Relaxed crystal structures

Ag2SnTe3 (Imm2), relaxed in r2SCAN+rVV10:
{"group": "Imm2", "cell": {"a": 4.559, "b": 13.509, "c": 6.414}, "sites": [["Ag", "4d", 0, 0.3336, 0], ["Sn", "2a", 0, 0, 0.0315], ["Te", "2b", 0, 0.5, 0.2583], ["Te", "4d", 0, 0.1709, 0.2625]]}

Pd2Ag4Sn (Cmmm), relaxed in r2SCAN+rVV10:
{"group": "Cmmm", "cell": {"a": 4.007, "b": 29.186, "c": 4.008}, "sites": [["Pd", "2b", 0.5, 0, 0], ["Pd", "2d", 0, 0, 0.5], ["Sn", "4i", 0, 0.0661, 0], ["Pd", "4j", 0, 0.4298, 0.5], ["Ag", "4i", 0, 0.3576, 0], ["Ag", "4j", 0, 0.1429, 0.5], ["Ag", "4i", 0, 0.2149, 0], ["Ag", "4j", 0, 0.2865, 0.5]]}

Pd3Au6Sn (Cmmm), relaxed in r2SCAN+rVV10:
{"group": "Cmmm", "cell": {"a": 4.146, "b": 20.416, "c": 3.941}, "sites": [["Sn", "2a", 0, 0, 0], ["Pd", "2c", 0.5, 0, 0.5], ["Pd", "4j", 0, 0.0962, 0.5], ["Au", "4i", 0, 0.4002, 0], ["Au", "4i", 0, 0.199, 0], ["Au", "4j", 0, 0.3017, 0.5]]}

Pd3Cu2Au4Sn (Cmmm), relaxed in r2SCAN+rVV10:
{"group": "Cmmm", "cell": {"a": 4.095, "b": 19.856, "c": 3.837}, "sites": [["Sn", "2a", 0, 0, 0], ["Pd", "2c", 0.5, 0, 0.5], ["Pd", "4j", 0, 0.0955, 0.5], ["Cu", "4i", 0, 0.4002, 0], ["Au", "4i", 0, 0.1963, 0], ["Au", "4j", 0, 0.3062, 0.5]]}

Pd3Cu2Au4Sn (Pmmm), relaxed in r2SCAN+rVV10:
{"group": "Pmmm", "cell": {"a": 4.054, "b": 3.966, "c": 19.283}, "sites": [["Pd", "1b", 0.5, 0, 0], ["Pd", "1e", 0, 0.5, 0], ["Sn", "2q", 0, 0, 0.1019], ["Pd", "2t", 0.5, 0.5, 0.1033], ["Pd", "2r", 0, 0.5, 0.2063], ["Au", "2s", 0.5, 0, 0.2095], ["Au", "2q", 0, 0, 0.3176], ["Au", "2t", 0.5, 0.5, 0.3156], ["Cu", "2r", 0, 0.5, 0.4077], ["Cu", "2s", 0.5, 0, 0.4077], ["Au", "1c", 0, 0, 0.5], ["Au", "1h", 0.5, 0.5, 0.5]]}

Pd3Cu2Au4Sn (R-3m), relaxed in r2SCAN+rVV10:
{"group": "R-3m", "cell": {"a": 4.413, "c": 27.924}, "sites": [["Sn", "3a", 0, 0, 0], ["Cu", "6c", 0, 0, 0.1047], ["Au", "6c", 0, 0, 0.2024], ["Pd", "6c", 0, 0, 0.3036], ["Au", "6c", 0, 0, 0.405], ["Pd", "3b", 0, 0, 0.5]]}
